Relaxed structures: amorphous In54Zr26W20 oxide

A learned potential made each cell by melting and quenching, and DFT then relaxed it at 0 K.

A cell of the glass, with its volume free (In18O66W7Zr9), relaxed in r2SCAN+rVV10:
100
Lattice="11.216 0 0 0 11.216 0 0 0 11.216" pbc="T T T"
O 1.933 4.659 0.073
Zr 4.868 8.318 0.146
In 0.862 10.524 0.095
O 7.303 0.702 0.169
O 10.298 3.582 0.153
In 8.44 10.2 0.24
In 5.153 0.819 0.283
O 5.829 6.459 0.488
In 5.523 4.271 0.747
O 4.218 2.541 0.837
O 1.161 8.6 0.778
Zr 7.723 7.078 0.886
O 6.593 8.896 1.121
O 10.223 10.766 1.226
O 1.205 2.453 1.549
O 7.101 3.241 1.556
Zr 9.055 4.094 1.787
O 3.926 4.938 1.91
O 9.326 8.174 1.941
O 4.066 8.644 1.998
O 1.568 11.016 2.108
O 9.347 2.063 2.229
O 5.535 0.255 2.306
In 2.989 3.086 2.426
O 7.999 5.826 2.388
Zr 11.133 1.099 2.536
In 7.406 1.332 2.644
In 1.952 9.058 2.703
O 7.913 10.324 2.73
O 10.631 4.877 2.949
In 4.076 6.603 3.038
Zr 5.787 9.652 3.072
W 9.511 9.428 3.375
O 2.137 7.118 3.452
O 5.869 7.493 3.68
O 0.007 8.624 3.672
O 3.397 1.536 3.861
O 10.216 11.041 3.946
O 0.119 2.262 4.186
O 8.358 3.875 4.18
In 0.257 6.567 4.156
O 3.801 9.945 4.186
O 5.728 4.611 4.271
O 3.056 4.015 4.372
In 7.508 5.875 4.352
O 7.28 1.034 4.757
O 8.715 8.723 4.756
Zr 10.37 3.964 4.857
W 3.118 0.216 5.002
O 6.229 9.751 5.12
O 1.406 11.063 5.132
O 9.553 6.157 5.15
W 4.348 4.556 5.458
O 4.057 6.346 5.468
O 0.644 5.078 5.711
In 7.515 2.796 5.849
In 5.451 7.923 5.81
In 10.877 1.062 5.926
O 6.962 6.623 6.248
O 9.586 2.821 6.322
Zr 7.37 10.829 6.434
O 3.708 0.665 6.643
O 5.67 3.526 6.583
O 9.382 11.004 6.562
O 1.205 2.182 6.802
In 8.868 7.268 6.829
O 3.989 8.899 6.927
O 3.438 4.213 7.078
In 1.362 4.15 7.432
O 10.571 8.355 7.419
O 7.301 1.397 7.463
O 8.201 9.191 7.585
O 0.233 10.996 7.707
O 5.868 10.555 8.023
W 10.035 9.919 8.16
In 1.908 0.967 8.3
O 9.068 5.714 8.305
In 4.563 3.097 8.442
W 4.414 9.651 8.51
O 2.097 5.854 8.674
O 2.829 10.441 8.936
O 11.155 3.823 9.008
O 2.545 2.843 9.205
O 4.927 8.072 9.26
Zr 7.665 1.528 9.42
O 8.873 11.036 9.353
O 8.456 3.317 9.468
O 5.669 1.943 9.685
W 9.666 4.788 9.705
O 10.917 9.493 9.786
O 4.567 4.754 9.939
O 0.902 1.011 10.239
W 2.953 5.602 10.187
O 10.858 6.065 10.326
O 4.726 10.211 10.611
O 8.657 8.244 10.665
Zr 0.909 2.931 10.777
O 3.138 7.156 11.002
O 8.508 5.354 11.188
In 10.674 7.868 11.178

A cell of the glass, with its volume free (In18O66W7Zr9), relaxed in r2SCAN+rVV10:
100
Lattice="10.9014 0 0 0 10.9014 0 0 0 10.9014" pbc="T T T"
In 3.956 0.484 0.026
In 9.276 0.69 0.027
O 8.306 2.554 0.22
Zr 5.425 4.708 0.415
In 7.926 6.964 0.497
O 10.499 9.947 0.545
O 0.128 1.836 0.644
O 2.589 2.227 0.672
O 5.349 2.618 0.883
O 1.194 7.194 0.893
O 3.06 9.45 0.931
O 4.735 6.692 1.262
O 7.125 5.161 1.435
O 1.069 4.807 1.626
In 2.886 5.989 1.631
O 9.669 6.129 1.612
O 7.763 8.494 1.872
O 8.308 0.383 1.979
In 6.43 10.158 2.015
O 4.6 0.516 2.113
O 4.006 4.263 2.173
Zr 0.932 2.802 2.332
In 9.548 9.513 2.352
W 4.329 2.468 2.483
O 9.83 3.325 2.522
Zr 8.514 4.814 2.883
Zr 0.387 6.583 2.92
O 5.077 8.806 2.99
In 3.296 9.829 2.973
O 2.726 1.905 3.225
O 0.231 8.506 3.233
O 0.106 1.167 3.495
In 8.95 1.652 3.639
O 2.269 6.527 3.694
O 5.368 2.607 3.873
O 7.572 6.204 4.077
O 6.588 10.75 4.122
In 5.845 7.361 4.192
O 7.911 3.427 4.267
O 1.21 3.479 4.274
O 10.037 5.687 4.282
O 9.232 9.999 4.404
O 2.139 10.377 4.494
O 4.939 5.492 4.7
Zr 1.423 1.444 5.113
In 0.377 9.392 5.184
In 6.243 3.97 5.392
O 7.412 8.383 5.453
W 7.598 10.253 5.474
In 3.262 6.221 5.614
O 8.478 1.098 5.684
In 0.104 4.375 5.76
Zr 8.625 6.607 5.863
O 4.572 8.098 5.866
O 3.191 1.89 6.125
O 10.227 7.911 6.097
O 0.378 0.147 6.373
O 0.13 2.484 6.449
O 2.1 8.15 6.598
O 5.861 2.267 6.651
O 1.794 5.246 6.728
O 7.032 5.46 6.66
O 6.509 10.571 6.867
O 9.932 5.55 7.048
Zr 9.709 1.212 7.337
O 3.704 10.439 7.284
W 4.304 2.132 7.509
In 0.587 6.987 7.485
W 3.727 8.713 7.454
O 8.99 10.017 7.464
O 4.322 3.942 7.668
O 8.778 3.094 7.811
O 3.924 6.439 7.805
O 8.123 7.498 7.871
In 6.021 6.475 8.107
O 5.437 8.606 8.455
O 2.602 2.549 8.703
Zr 2.649 4.763 8.716
O 0.124 8.816 8.736
W 9.176 8.672 8.755
In 6.493 10.601 8.934
O 4.879 1.17 9.052
O 8.088 1.153 9.109
O 10.773 1.311 9.153
O 1.253 6.264 9.277
O 3.017 8.542 9.275
W 8.119 3.309 9.493
O 6.451 4.009 9.518
O 0.98 3.87 9.93
O 2.087 0.25 9.959
O 9.177 4.713 9.973
O 8.133 9.511 9.967
W 1.34 1.968 10.079
O 9.572 7.281 10.114
O 6.234 6.595 10.171
O 3.635 5.053 10.403
In 4.635 8.142 10.648
In 1.33 9.067 10.597
Zr 0.021 5.607 10.738
O 5.644 10.049 10.864

A cell of the glass, with its volume free (In18O63W6Zr9), relaxed in r2SCAN+rVV10:
96
Lattice="10.8904 0 0 0 10.8904 0 0 0 10.8904" pbc="T T T"
Zr 3.345 4.44 0.171
O 6.134 7.37 0.256
O 6.672 0.416 0.383
Zr 6.809 9.233 0.414
O 0.123 7.788 0.519
O 1.605 5.441 0.656
O 2.625 8.59 0.817
O 3.312 0.301 1.037
O 8.395 5.191 0.999
O 8.702 9.455 1.014
In 6.402 2.338 1.103
Zr 4.389 7.477 1.249
In 10.581 5.717 1.339
O 0.232 2.073 1.489
In 9.282 0.542 1.847
O 4.266 5.525 1.86
O 8.323 2.445 2.059
O 3.149 3.346 2.121
O 5.51 9.014 2.096
In 1.735 1.033 2.335
O 0.187 10.327 2.284
Zr 1.336 8.62 2.417
O 6.391 4.123 2.523
O 5.32 1.491 2.624
O 10.129 4.228 2.847
In 4.518 10.541 2.906
W 8.16 4.261 2.965
O 0.164 7.036 2.981
O 3.056 7.701 3.137
O 7.752 0.108 3.408
W 3.877 4.429 3.413
O 2.54 10.287 3.523
O 8.316 5.89 3.746
O 1.694 1.937 4.209
O 2.3 4.903 4.203
O 8.763 8.549 4.172
In 6.184 1.955 4.368
In 0.452 3.51 4.509
O 4.78 5.886 4.477
O 4.579 3.271 4.576
O 7.916 3.399 4.596
Zr 9.992 6.896 4.723
W 8.324 10.114 4.885
O 4.774 0.307 5.038
In 2.884 6.936 5.052
O 9.914 10.692 5.338
In 2.693 0.511 5.395
O 0.99 7.759 5.445
O 10.542 5.121 5.49
O 7.342 1.108 5.832
O 10.211 2.464 5.977
O 7.362 9.494 6.328
In 5.562 5.709 6.394
Zr 8.384 2.853 6.647
O 9.375 7.134 6.656
O 1.458 10.485 6.71
O 3.08 2.033 6.868
In 5.77 10.885 6.909
O 6.354 3.884 6.971
O 3.725 6.717 6.972
In 10.607 0.572 7.211
In 1.02 8.587 7.402
O 4.491 9.443 7.385
O 1.372 4.105 7.518
In 10.512 5.433 7.56
O 6.312 7.165 7.681
O 8.885 1.413 7.957
In 8.195 8.149 7.964
O 8.846 4.326 8.11
W 2.32 2.819 8.272
O 10.132 9.471 8.317
O 6.06 1.42 8.375
O 0.807 6.787 8.422
Zr 4.583 7.924 8.549
O 0.766 1.764 8.589
O 3.773 3.955 8.77
Zr 5.739 3.32 8.92
O 2.509 8.78 9.014
O 3.309 0.858 9.211
O 7.369 9.514 9.278
In 7.748 0.755 9.52
O 6.56 5.164 9.513
O 8.834 6.602 9.514
W 8.286 4.957 9.998
O 7.577 2.984 10.098
O 3.761 6.442 10.244
In 1.728 7.124 10.212
O 1.994 3.03 10.264
O 4.63 9.33 10.255
W 2.998 10.377 10.274
O 10.149 4.23 10.351
O 1.184 10.557 10.414
Zr 0.007 2.383 10.473
In 10.225 9.494 10.451
O 9.6 0.748 10.579
O 4.962 3.235 10.855

A cell of the glass, with its volume free (In18O64W7Zr8), relaxed in r2SCAN+rVV10:
97
Lattice="10.7049 0 0 0 10.7049 0 0 0 10.7049" pbc="T T T"
W 8.748 1.929 0.122
In 8.93 5.442 0.306
Zr 5.875 3.723 0.506
O 9.532 7.467 0.556
In 2.538 9.514 0.577
O 9.381 0.386 0.769
O 2.281 0.808 0.827
O 9.496 3.293 1.145
O 2.223 3.448 1.118
O 1.155 8.108 1.067
In 8.473 9.166 1.092
O 7.165 2.222 1.252
O 5.371 0.217 1.618
O 5.951 7.47 1.642
O 2.623 6.139 1.736
O 7.449 4.904 1.775
O 4.814 4.62 2.045
W 2.952 4.526 2.309
O 10.407 5.675 2.302
W 0.235 7.336 2.442
In 5.253 9.121 2.722
O 3.176 9.569 2.71
O 7.5 9.705 2.832
Zr 2.58 1.139 2.869
O 9.572 8.385 2.931
In 6.793 1.009 3.067
In 8.545 3.629 3.126
In 6.278 5.992 3.137
O 3.695 2.758 3.273
O 9.075 1.503 3.448
O 0.846 10.411 3.419
O 0.95 2.164 3.677
O 2.021 4.786 3.936
O 6.664 2.875 3.965
O 1.192 7.573 3.965
O 6.076 7.85 4.242
O 8.141 6.406 4.272
W 10.387 0.696 4.474
Zr 8.078 8.461 4.546
O 5.706 10.469 4.504
O 3.127 0.516 4.712
O 9.72 4.313 4.677
O 3.662 7.484 4.73
Zr 2.549 9.279 4.789
O 5.307 5.29 4.872
In 4.82 3.263 5.037
O 9.269 10.159 5.037
Zr 0.888 3.511 5.195
In 2.135 6.344 5.552
O 9.731 7.785 5.679
O 2.747 3.154 5.912
O 10.336 1.936 5.955
Zr 9.28 5.876 5.98
Zr 5.304 7.103 6.018
O 1.086 10.523 5.963
O 7.427 0.685 6.249
O 4.212 9.355 6.33
O 6.954 8.642 6.437
W 5.808 10.696 6.381
O 4.887 1.579 6.454
O 0.666 5.191 6.499
O 7.264 5.946 6.739
O 1.984 8.187 6.703
In 2.6 1.251 6.767
O 3.681 5.752 6.855
In 0.108 9.08 7.179
O 7.457 3.026 7.397
In 8.781 1.37 7.675
O 9.225 4.765 7.811
O 5.48 4.557 8.115
W 7.322 4.652 8.129
O 9.269 10.135 8.066
O 4.993 7.401 8.212
O 9.883 7.47 8.193
O 5.704 10.237 8.173
O 1.377 2.223 8.268
In 7.988 8.421 8.325
Zr 3.411 8.969 8.283
O 3.239 0.32 8.542
In 0.39 4.009 8.563
W 3.821 5.549 8.703
O 2.744 4.199 9.091
O 2.681 6.893 9.178
O 9.741 2.386 9.328
O 1.517 9.148 9.282
O 7.487 6.402 9.362
O 7.481 1.23 9.62
In 0.528 7.322 9.777
In 2.711 2.01 9.879
O 7.549 3.966 9.969
O 0.122 5.306 10.1
In 5.697 0.22 10.219
O 7.148 9.136 10.188
O 4.872 5.476 10.295
In 5.797 7.445 10.308
O 4.299 9.092 10.274
O 4.766 2.292 10.369

A cell of the glass, with its volume free (In18O66W7Zr9), relaxed in r2SCAN+rVV10:
100
Lattice="11.132 0 0 0 11.132 0 0 0 11.132" pbc="T T T"
Zr 9.367 8.106 0.135
O 8.686 10.204 0.06
W 11.115 2.021 0.306
O 3.542 10.7 0.285
In 3.741 6.367 0.493
O 7.901 6.755 0.478
O 1.252 0.676 0.606
O 7.353 3.062 0.613
In 8.739 4.834 0.58
Zr 7.841 0.845 0.678
O 10.552 3.747 0.793
O 5.812 1.138 0.856
W 5.53 3.076 0.944
O 10.984 9.316 0.855
O 5.201 4.962 1.221
O 2.178 5.212 1.396
Zr 1.728 9.778 1.425
O 9.903 1.168 1.473
O 3.644 2.199 1.485
O 2.558 7.919 1.474
O 5.477 9.606 1.552
O 8.848 8.481 2.208
In 4.489 0.262 2.307
Zr 9.804 10.225 2.42
O 7.78 10.958 2.434
O 8.197 5.014 2.571
O 10.667 6.485 2.634
In 2.67 3.625 2.664
O 5.688 3.077 2.834
In 1.593 6.627 2.988
O 2.74 10.621 2.976
In 6.866 9.12 3.115
In 6.158 5.285 3.219
O 0.494 9.763 3.168
W 9.138 6.422 3.611
O 7.217 7.063 3.615
O 4.184 6.009 3.751
O 1.533 4.775 3.999
O 5.385 0.52 4.093
O 4.868 8.753 4.155
O 3.446 2.789 4.37
O 2.316 7.844 4.539
O 9.498 10.694 4.499
O 9.344 7.772 4.791
In 1.802 9.927 4.773
Zr 5.329 2.391 4.913
O 9.289 5.166 4.866
O 6.434 4.192 5.039
W 4.149 7.351 5.103
O 7.731 1.511 5.332
O 7.121 9.65 5.261
In 8.267 3.521 5.847
In 2.48 4.285 5.764
O 5.783 6.746 5.776
In 5.103 10.317 5.792
O 2.975 11.036 6.043
W 8.59 11.128 5.99
In 7.783 7.777 6.207
O 0.37 9.633 6.255
O 3.247 6.126 6.447
O 5.16 1.137 6.563
O 1.564 2.628 6.579
O 4.103 8.571 6.638
O 4.197 3.428 6.747
O 9.88 3.615 6.999
O 9.804 0.778 7.057
In 5.726 4.985 7.105
O 8.984 9.379 7.083
Zr 3.165 1.502 7.244
O 7.708 6.126 7.443
O 10.303 7.056 7.408
O 6.946 3.335 7.53
O 7.222 11.011 7.462
W 11.016 8.688 7.688
In 0.056 2.378 7.977
In 9.563 5.265 8.215
O 1.469 8.141 8.241
In 3.378 7.255 8.306
In 6.296 1.61 8.379
O 5.159 6.163 8.727
O 1.841 1.405 8.888
O 4.341 1.104 9.003
O 0.241 4.344 8.994
Zr 8.355 10.199 9.055
O 10.444 9.634 9.158
O 8.208 8.224 9.484
O 8.24 4.827 9.734
In 6.959 6.539 9.67
O 3.614 8.841 9.714
O 7.688 0.972 9.788
O 6.184 9.935 9.817
O 10.353 1.708 9.895
O 2.563 6.062 9.938
Zr 3.07 1.505 10.529
O 4.594 3.143 10.516
Zr 0.929 5.128 10.652
O 10.594 6.474 10.837
W 4.91 9.333 10.855
O 1.581 3.017 11.028
O 5.379 7.56 11.115

A cell of the glass, with its volume free (In18O63W6Zr9), relaxed in r2SCAN+rVV10:
96
Lattice="10.9231 0 0 0 10.9231 0 0 0 10.9231" pbc="T T T"
O 6.206 4.409 0.034
O 8.349 6.714 0.047
O 0.605 5.236 0.051
Zr 2.536 0.551 0.219
Zr 10.874 3.297 0.305
In 2.47 6.231 0.395
O 10.104 1.273 0.558
O 4.536 6.915 0.557
Zr 5.178 8.826 0.659
O 1.77 2.57 0.76
In 8.082 4.841 0.957
Zr 5.612 1.485 1.313
O 10.688 8.301 1.424
In 8.64 8.34 1.495
O 1.238 10.515 1.527
O 9.431 3.412 1.728
In 5.133 5.325 1.848
O 5.533 10.475 1.939
O 3.541 1.051 2.019
W 9.167 1.251 2.1
O 2.925 5.059 2.132
O 2.461 7.922 2.109
O 6.676 8.076 2.072
O 8.755 10.454 2.245
O 7.43 1.911 2.412
O 5.051 3.18 2.425
In 2.899 3.007 2.497
W 1.011 9.008 2.487
O 6.966 4.855 2.704
O 9 6.454 2.719
O 0.614 6.623 3.403
O 10.224 1.442 3.534
O 4.733 6.485 3.64
In 4.217 10.785 3.651
In 2.682 6.439 3.764
O 10.915 4.139 3.912
O 2.44 9.872 3.895
W 10.019 5.745 4.019
O 10.916 9.235 4
Zr 6.816 3.314 4.053
In 6.196 7.822 4.083
O 5.337 1.533 4.514
O 2.656 2.661 4.498
O 8.426 4.591 4.845
O 5.591 9.682 4.831
O 7.698 1.811 5.386
In 9.615 0.874 5.48
In 0.932 3.376 5.535
O 5.592 4.043 5.482
O 10.056 6.659 5.549
O 2.566 7.675 5.521
O 2.103 5.245 5.587
In 1.392 9.439 5.628
O 8.342 10.168 5.644
O 7.272 7.306 5.728
Zr 6.458 0.243 5.911
Zr 4.116 2.679 5.976
O 0.647 0.379 6.149
In 9.026 8.321 6.416
In 7.368 5.39 6.519
O 4.441 0.775 6.667
O 10.212 2.578 6.7
O 2.186 2.799 7.045
W 2.446 6.452 6.987
O 0.058 8.789 7.168
O 3.991 5.823 7.486
O 8.805 6.372 7.897
O 2.362 8.188 7.886
In 0.724 1.193 8.021
O 7.113 3.901 7.977
O 6.519 0.277 8.092
O 4.528 3.124 8.086
O 1.174 5.741 8.107
O 8.14 9.223 8.158
In 8.9 2.973 8.293
O 6.225 6.435 8.623
O 9.151 0.894 8.708
In 4.665 1.039 8.726
In 2.447 3.434 9.036
W 0.847 8.665 8.982
O 2.541 1.248 9.15
O 0.354 2.889 9.223
Zr 5.411 4.708 9.157
In 10.299 5.785 9.334
Zr 7.687 7.563 9.273
O 10.214 7.871 9.455
O 0.806 10.391 9.463
W 7.896 10.687 9.459
O 9.171 4.123 10.04
O 3.485 4.83 10.043
O 6.396 9.078 10.058
O 1.756 7.891 10.31
O 4.472 1.734 10.646
O 8.772 9.649 10.625
O 7.083 0.875 10.674
O 3.711 9.957 10.77
